Relaxed structures from a DFT study of SiCl3OC(CH3)(CHC(CH3)(O)) adsorbed on Co/Si-terminated CoSi(100)

They can include metastable forms and reference structures, such as a clean host or a free molecule. Learned potentials proposed many of the starting structures, and made any amorphous part.

A slab (C5Cl3Co64H7O2Si65), relaxed in rev-vdW-DF2 with the first 64 atoms held:
146
Lattice="12.4992 0 0 0 12.4992 0 0 0 25" pbc="T T F"
Co 0 2.219 6
Co 6.25 2.219 6
Co 3.125 5.344 6
Co 9.374 5.344 6
Co 0 8.469 6
Co 6.25 8.469 6
Co 3.125 11.594 6
Co 9.374 11.594 6
Si 0.983 0 6.055
Si 7.232 0 6.055
Si 4.107 3.125 6.055
Si 10.357 3.125 6.055
Si 0.983 6.25 6.055
Si 7.232 6.25 6.055
Si 4.107 9.374 6.055
Si 10.357 9.374 6.055
Si 4.687 0.58 6.874
Si 10.937 0.58 6.874
Co 2.468 1.562 6.929
Co 8.718 1.562 6.929
Si 1.562 3.704 6.874
Si 7.812 3.704 6.874
Co 5.593 4.687 6.929
Co 11.842 4.687 6.929
Si 4.687 6.829 6.874
Si 10.937 6.829 6.874
Co 2.468 7.812 6.929
Co 8.718 7.812 6.929
Si 1.562 9.954 6.874
Si 7.812 9.954 6.874
Co 5.593 10.937 6.929
Co 11.842 10.937 6.929
Co 4.687 2.468 8.21
Co 10.937 2.468 8.21
Co 1.562 5.593 8.21
Co 7.812 5.593 8.21
Co 4.687 8.718 8.21
Co 10.937 8.718 8.21
Co 1.562 11.842 8.21
Co 7.812 11.842 8.21
Si 0.58 1.562 8.264
Si 6.829 1.562 8.264
Si 3.704 4.687 8.264
Si 9.954 4.687 8.264
Si 0.58 7.812 8.264
Si 6.829 7.812 8.264
Si 3.704 10.937 8.264
Si 9.954 10.937 8.264
Co 5.344 0 9.139
Co 11.594 0 9.139
Si 3.125 0.983 9.084
Si 9.374 0.983 9.084
Co 2.219 3.125 9.139
Co 8.469 3.125 9.139
Si 0 4.107 9.084
Si 6.25 4.107 9.084
Co 5.344 6.25 9.139
Co 11.594 6.25 9.139
Si 3.125 7.232 9.084
Si 9.374 7.232 9.084
Co 2.219 9.374 9.139
Co 8.469 9.374 9.139
Si 0 10.357 9.084
Si 6.25 10.357 9.084
Co 0.013 2.217 10.428
Co 6.258 2.214 10.422
Co 9.388 5.342 10.424
Co 3.137 5.354 10.431
Co 0.022 8.475 10.424
Co 6.267 8.463 10.422
Co 3.136 11.582 10.425
Co 9.388 11.594 10.429
Si 4.105 3.12 10.492
Si 10.359 3.129 10.488
Si 0.988 6.25 10.497
Si 7.237 6.248 10.491
Si 4.11 9.374 10.489
Si 10.362 9.384 10.485
Si 0.982 12.492 10.488
Si 7.231 12.497 10.49
Si 4.691 0.565 11.295
Si 10.947 0.575 11.319
Co 2.483 1.53 11.304
Co 8.725 1.542 11.298
Si 1.568 3.694 11.309
Si 7.816 3.694 11.299
Co 5.61 4.65 11.307
Co 11.86 4.67 11.316
Si 4.712 6.812 11.297
Si 10.944 6.818 11.294
Co 8.738 7.791 11.307
Si 1.581 9.937 11.329
Si 7.82 9.946 11.301
Co 5.608 10.906 11.304
Co 11.842 10.928 11.346
Co 2.481 7.818 11.356
Co 4.727 2.476 12.611
Co 10.978 2.506 12.601
Co 1.617 5.612 12.623
Co 7.862 5.611 12.607
Co 4.746 8.719 12.595
Co 10.986 8.732 12.581
Co 1.57 11.815 12.59
Co 7.858 11.868 12.611
Si 0.6 1.533 12.806
Si 3.739 4.644 12.849
Si 0.611 7.806 12.776
Si 6.866 7.791 12.846
Si 3.711 10.893 12.845
Si 9.977 10.93 12.844
Si 6.851 1.543 12.853
Si 9.991 4.68 12.858
Si 9.447 0.971 13.437
Co 2.202 3.053 13.414
Co 8.461 3.081 13.404
Co 5.358 6.176 13.4
Co 11.593 6.215 13.421
Co 8.463 9.326 13.411
Co 5.322 12.437 13.395
Si 3.209 0.911 13.453
Si 0.093 4.076 13.479
Si 6.351 4.057 13.469
Si 3.265 7.143 13.453
Si 9.47 7.2 13.455
Si 6.345 10.319 13.454
Co 11.583 12.464 13.483
Co 2.281 9.276 13.629
Si 0.03 10.314 13.57
O 12.109 9.758 15.238
H 11.869 7 15.403
C 2.581 10.052 15.476
C 1.781 8.857 15.67
H 4.553 10.897 15.725
O 1.951 11.315 15.686
C 0.378 8.813 15.755
Cl 11.784 0.282 15.874
H 4.475 9.128 15.948
H 2.302 7.998 16.102
C 3.941 10.072 16.124
C 12.167 7.639 16.296
H 11.218 7.929 16.767
Si 1.063 12.115 16.756
H 0.281 7.021 16.961
H 3.83 10.229 17.213
Cl 2.063 1.304 17.316
Cl 0.579 11.012 18.408

A slab (C5Cl3Co64H7O2Si65), relaxed in rev-vdW-DF2 with the first 64 atoms held:
146
Lattice="12.4992 0 0 0 12.4992 0 0 0 25" pbc="T T F"
Co 0 2.219 6
Co 6.25 2.219 6
Co 3.125 5.344 6
Co 9.374 5.344 6
Co 0 8.469 6
Co 6.25 8.469 6
Co 3.125 11.594 6
Co 9.374 11.594 6
Si 0.983 0 6.055
Si 7.232 0 6.055
Si 4.107 3.125 6.055
Si 10.357 3.125 6.055
Si 0.983 6.25 6.055
Si 7.232 6.25 6.055
Si 4.107 9.374 6.055
Si 10.357 9.374 6.055
Si 4.687 0.58 6.874
Si 10.937 0.58 6.874
Co 2.468 1.562 6.929
Co 8.718 1.562 6.929
Si 1.562 3.704 6.874
Si 7.812 3.704 6.874
Co 5.593 4.687 6.929
Co 11.842 4.687 6.929
Si 4.687 6.829 6.874
Si 10.937 6.829 6.874
Co 2.468 7.812 6.929
Co 8.718 7.812 6.929
Si 1.562 9.954 6.874
Si 7.812 9.954 6.874
Co 5.593 10.937 6.929
Co 11.842 10.937 6.929
Co 4.687 2.468 8.21
Co 10.937 2.468 8.21
Co 1.562 5.593 8.21
Co 7.812 5.593 8.21
Co 4.687 8.718 8.21
Co 10.937 8.718 8.21
Co 1.562 11.842 8.21
Co 7.812 11.842 8.21
Si 0.58 1.562 8.264
Si 6.829 1.562 8.264
Si 3.704 4.687 8.264
Si 9.954 4.687 8.264
Si 0.58 7.812 8.264
Si 6.829 7.812 8.264
Si 3.704 10.937 8.264
Si 9.954 10.937 8.264
Co 5.344 0 9.139
Co 11.594 0 9.139
Si 3.125 0.983 9.084
Si 9.374 0.983 9.084
Co 2.219 3.125 9.139
Co 8.469 3.125 9.139
Si 0 4.107 9.084
Si 6.25 4.107 9.084
Co 5.344 6.25 9.139
Co 11.594 6.25 9.139
Si 3.125 7.232 9.084
Si 9.374 7.232 9.084
Co 2.219 9.374 9.139
Co 8.469 9.374 9.139
Si 0 10.357 9.084
Si 6.25 10.357 9.084
Co 0.02 2.234 10.435
Co 6.272 2.218 10.418
Co 3.133 5.336 10.426
Co 9.39 5.345 10.422
Co 0.013 8.465 10.418
Co 6.253 8.462 10.424
Co 3.135 11.595 10.428
Co 9.389 11.595 10.425
Si 0.984 0 10.496
Si 7.239 0.003 10.488
Si 4.113 3.125 10.48
Si 10.369 3.128 10.495
Si 0.973 6.237 10.506
Si 7.235 6.251 10.496
Si 4.101 9.365 10.495
Si 10.355 9.37 10.485
Si 4.715 0.566 11.285
Si 10.95 0.577 11.304
Co 2.485 1.544 11.332
Co 8.745 1.543 11.304
Si 1.587 3.682 11.339
Si 7.819 3.702 11.296
Co 5.614 4.661 11.301
Si 4.687 6.816 11.302
Si 10.942 6.819 11.316
Co 2.47 7.775 11.314
Co 8.718 7.791 11.317
Si 1.562 9.937 11.304
Si 7.811 9.955 11.284
Co 5.604 10.905 11.299
Co 11.856 10.914 11.305
Co 11.867 4.662 11.376
Co 4.762 2.48 12.579
Co 11 2.49 12.615
Co 1.583 5.575 12.626
Co 7.869 5.627 12.616
Co 4.719 8.725 12.618
Co 10.953 8.727 12.582
Co 1.603 11.854 12.616
Co 7.861 11.884 12.607
Si 6.873 1.552 12.849
Si 3.722 4.659 12.804
Si 9.975 4.685 12.775
Si 3.735 10.895 12.847
Si 9.989 10.921 12.838
Si 0.613 1.558 12.861
Si 0.579 7.766 12.869
Si 6.85 7.791 12.854
Si 3.263 0.875 13.414
Co 8.471 3.081 13.392
Co 5.325 6.185 13.407
Co 2.199 9.31 13.403
Co 8.438 9.367 13.364
Si 6.338 10.319 13.445
Co 5.357 12.438 13.388
Co 11.593 12.445 13.406
Si 9.482 0.956 13.459
Co 2.305 2.999 13.493
Si 6.358 4.071 13.459
Co 11.529 6.205 13.492
Si 3.19 7.169 13.459
Si 0.079 10.293 13.454
Si 9.426 7.262 13.606
Si 0.148 4.022 13.653
H 10.058 4.732 15.269
C 11.024 5.253 15.293
O 9.542 7.102 15.31
C 10.894 6.661 15.422
C 12.152 4.308 15.574
Cl 2.887 2.935 15.83
H 10.884 2.602 15.895
H 11.584 8.633 15.858
O 0.738 5.034 16.204
H 0.299 7.356 16.187
C 11.734 7.608 16.226
C 11.735 3.096 16.386
H 0.048 2.355 16.454
Si 2.095 4.538 16.903
Cl 3.41 6.088 16.901
H 11.397 7.576 17.278
H 11.432 3.393 17.404
Cl 1.851 3.879 18.818

A slab (C5Cl3Co64H7O2Si65), relaxed in rev-vdW-DF2 with the first 64 atoms held:
146
Lattice="12.4992 0 0 0 12.4992 0 0 0 25" pbc="T T F"
Co 0 2.219 6
Co 6.25 2.219 6
Co 3.125 5.344 6
Co 9.374 5.344 6
Co 0 8.469 6
Co 6.25 8.469 6
Co 3.125 11.594 6
Co 9.374 11.594 6
Si 0.983 0 6.055
Si 7.232 0 6.055
Si 4.107 3.125 6.055
Si 10.357 3.125 6.055
Si 0.983 6.25 6.055
Si 7.232 6.25 6.055
Si 4.107 9.374 6.055
Si 10.357 9.374 6.055
Si 4.687 0.58 6.874
Si 10.937 0.58 6.874
Co 2.468 1.562 6.929
Co 8.718 1.562 6.929
Si 1.562 3.704 6.874
Si 7.812 3.704 6.874
Co 5.593 4.687 6.929
Co 11.842 4.687 6.929
Si 4.687 6.829 6.874
Si 10.937 6.829 6.874
Co 2.468 7.812 6.929
Co 8.718 7.812 6.929
Si 1.562 9.954 6.874
Si 7.812 9.954 6.874
Co 5.593 10.937 6.929
Co 11.842 10.937 6.929
Co 4.687 2.468 8.21
Co 10.937 2.468 8.21
Co 1.562 5.593 8.21
Co 7.812 5.593 8.21
Co 4.687 8.718 8.21
Co 10.937 8.718 8.21
Co 1.562 11.842 8.21
Co 7.812 11.842 8.21
Si 0.58 1.562 8.264
Si 6.829 1.562 8.264
Si 3.704 4.687 8.264
Si 9.954 4.687 8.264
Si 0.58 7.812 8.264
Si 6.829 7.812 8.264
Si 3.704 10.937 8.264
Si 9.954 10.937 8.264
Co 5.344 0 9.139
Co 11.594 0 9.139
Si 3.125 0.983 9.084
Si 9.374 0.983 9.084
Co 2.219 3.125 9.139
Co 8.469 3.125 9.139
Si 0 4.107 9.084
Si 6.25 4.107 9.084
Co 5.344 6.25 9.139
Co 11.594 6.25 9.139
Si 3.125 7.232 9.084
Si 9.374 7.232 9.084
Co 2.219 9.374 9.139
Co 8.469 9.374 9.139
Si 0 10.357 9.084
Si 6.25 10.357 9.084
Co 0.016 2.21 10.422
Co 6.276 2.229 10.427
Co 3.133 5.34 10.425
Co 9.38 5.333 10.429
Co 0.007 8.472 10.427
Co 6.261 8.466 10.426
Co 3.144 11.59 10.418
Co 9.397 11.598 10.429
Si 7.238 0.005 10.492
Si 4.113 3.128 10.491
Si 10.358 3.125 10.483
Si 0.978 6.248 10.491
Si 7.229 6.239 10.499
Si 4.11 9.38 10.492
Si 10.356 9.374 10.5
Si 0.992 12.496 10.482
Si 4.699 0.573 11.296
Si 10.962 0.567 11.314
Co 2.498 1.538 11.297
Co 8.73 1.564 11.329
Si 1.57 3.697 11.295
Co 5.6 4.664 11.324
Co 11.851 4.659 11.301
Si 4.682 6.836 11.283
Si 10.933 6.814 11.302
Co 2.474 7.789 11.301
Co 8.727 7.78 11.317
Si 1.577 9.946 11.293
Si 7.821 9.944 11.303
Co 5.614 10.917 11.309
Co 11.854 10.925 11.333
Si 7.824 3.681 11.356
Co 4.755 2.495 12.595
Co 10.977 2.48 12.593
Co 1.598 5.612 12.61
Co 7.819 5.565 12.619
Co 10.972 8.723 12.62
Co 4.731 8.764 12.61
Co 1.624 11.862 12.593
Co 7.87 11.861 12.602
Si 0.607 1.543 12.781
Si 6.876 1.575 12.824
Si 9.946 4.634 12.835
Si 3.723 4.678 12.849
Si 6.86 7.8 12.848
Si 0.603 7.777 12.858
Si 3.743 10.934 12.859
Si 9.995 10.907 12.861
Si 9.479 0.89 13.44
Co 2.207 3.067 13.402
Si 0.091 4.058 13.443
Co 11.562 6.178 13.402
Co 5.307 6.256 13.361
Co 2.215 9.327 13.396
Co 8.463 9.321 13.41
Si 0.113 10.282 13.441
Co 5.35 12.464 13.398
Si 3.232 0.955 13.458
Si 3.206 7.208 13.452
Si 9.445 7.165 13.47
Si 6.353 10.334 13.471
Co 11.622 12.426 13.493
Si 6.257 4.133 13.589
Co 8.51 2.961 13.667
O 6.239 3.8 15.261
C 7.309 2.882 15.392
H 5.895 1.276 15.507
C 8.565 3.514 15.736
H 8.578 4.607 15.724
Cl 12.356 0.221 15.821
H 7.532 0.8 16.045
C 6.803 1.615 16.037
H 11.837 3.204 16.046
C 9.719 2.908 16.203
H 10.882 4.696 16.246
O 9.694 1.567 16.459
C 10.957 3.645 16.551
Cl 9.6 11.178 16.907
Si 10.676 0.39 17.005
H 6.5 1.849 17.073
H 11.146 3.599 17.637
Cl 11.288 0.766 18.912

A slab (C5Cl3Co64H7O2Si65), relaxed in rev-vdW-DF2 with the first 64 atoms held:
146
Lattice="12.4992 0 0 0 12.4992 0 0 0 25" pbc="T T F"
Co 0 2.219 6
Co 6.25 2.219 6
Co 3.125 5.344 6
Co 9.374 5.344 6
Co 0 8.469 6
Co 6.25 8.469 6
Co 3.125 11.594 6
Co 9.374 11.594 6
Si 0.983 0 6.055
Si 7.232 0 6.055
Si 4.107 3.125 6.055
Si 10.357 3.125 6.055
Si 0.983 6.25 6.055
Si 7.232 6.25 6.055
Si 4.107 9.374 6.055
Si 10.357 9.374 6.055
Si 4.687 0.58 6.874
Si 10.937 0.58 6.874
Co 2.468 1.562 6.929
Co 8.718 1.562 6.929
Si 1.562 3.704 6.874
Si 7.812 3.704 6.874
Co 5.593 4.687 6.929
Co 11.842 4.687 6.929
Si 4.687 6.829 6.874
Si 10.937 6.829 6.874
Co 2.468 7.812 6.929
Co 8.718 7.812 6.929
Si 1.562 9.954 6.874
Si 7.812 9.954 6.874
Co 5.593 10.937 6.929
Co 11.842 10.937 6.929
Co 4.687 2.468 8.21
Co 10.937 2.468 8.21
Co 1.562 5.593 8.21
Co 7.812 5.593 8.21
Co 4.687 8.718 8.21
Co 10.937 8.718 8.21
Co 1.562 11.842 8.21
Co 7.812 11.842 8.21
Si 0.58 1.562 8.264
Si 6.829 1.562 8.264
Si 3.704 4.687 8.264
Si 9.954 4.687 8.264
Si 0.58 7.812 8.264
Si 6.829 7.812 8.264
Si 3.704 10.937 8.264
Si 9.954 10.937 8.264
Co 5.344 0 9.139
Co 11.594 0 9.139
Si 3.125 0.983 9.084
Si 9.374 0.983 9.084
Co 2.219 3.125 9.139
Co 8.469 3.125 9.139
Si 0 4.107 9.084
Si 6.25 4.107 9.084
Co 5.344 6.25 9.139
Co 11.594 6.25 9.139
Si 3.125 7.232 9.084
Si 9.374 7.232 9.084
Co 2.219 9.374 9.139
Co 8.469 9.374 9.139
Si 0 10.357 9.084
Si 6.25 10.357 9.084
Co 0.011 2.213 10.423
Co 6.266 2.211 10.43
Co 3.134 5.343 10.424
Co 9.387 5.335 10.424
Co 0.013 8.469 10.424
Co 6.271 8.485 10.429
Co 3.144 11.593 10.429
Co 9.389 11.596 10.426
Si 4.108 3.123 10.475
Si 10.359 3.122 10.488
Si 7.235 6.249 10.482
Si 0.981 6.252 10.491
Si 4.115 9.386 10.494
Si 10.36 9.375 10.495
Si 0.987 12.496 10.492
Si 7.231 12.492 10.51
Si 4.712 0.567 11.335
Si 10.953 0.567 11.295
Co 2.477 1.546 11.299
Co 8.72 1.547 11.337
Si 1.562 3.7 11.299
Si 7.833 3.691 11.313
Co 5.601 4.669 11.285
Co 11.857 4.658 11.308
Si 4.69 6.825 11.295
Si 10.948 6.814 11.298
Co 2.478 7.792 11.306
Co 8.739 7.771 11.303
Si 1.574 9.947 11.303
Si 7.833 9.935 11.303
Co 11.871 10.909 11.315
Co 5.608 10.936 11.39
Co 4.713 2.493 12.584
Co 10.98 2.482 12.602
Co 1.604 5.62 12.607
Co 7.852 5.608 12.597
Co 4.741 8.727 12.588
Co 10.994 8.729 12.607
Co 7.842 11.808 12.626
Co 1.626 11.878 12.623
Si 6.836 1.518 12.849
Si 0.604 1.558 12.844
Si 9.971 4.648 12.843
Si 3.723 4.678 12.827
Si 3.74 10.935 12.794
Si 0.62 7.799 12.862
Si 6.864 7.796 12.851
Si 9.989 10.911 12.851
Si 9.48 0.91 13.431
Si 3.191 0.989 13.44
Co 2.203 3.093 13.411
Si 6.311 4.063 13.391
Co 5.336 6.193 13.396
Co 11.586 6.192 13.4
Co 2.227 9.336 13.416
Co 8.508 9.29 13.383
Co 11.595 12.444 13.402
Co 8.438 3.037 13.496
Si 0.09 4.072 13.471
Si 3.22 7.202 13.456
Si 9.48 7.166 13.456
Si 0.112 10.32 13.475
Si 6.379 10.223 13.611
Co 5.38 12.458 13.632
O 5.771 9.894 15.263
H 3.006 9.706 15.401
C 6.13 0.388 15.504
H 8.291 0.463 15.713
C 4.839 10.709 15.746
C 4.917 12.112 15.679
H 7.628 11.327 15.764
O 5.907 1.745 15.912
Cl 8.625 3.249 15.918
H 4.054 0.154 16.077
C 7.436 12.363 16.058
C 3.638 10.034 16.283
Si 6.747 2.84 16.748
Cl 5.649 4.554 16.724
H 3.913 9.105 16.801
H 3.019 10.68 16.915
H 7.403 12.407 17.161
Cl 7.101 2.319 18.695
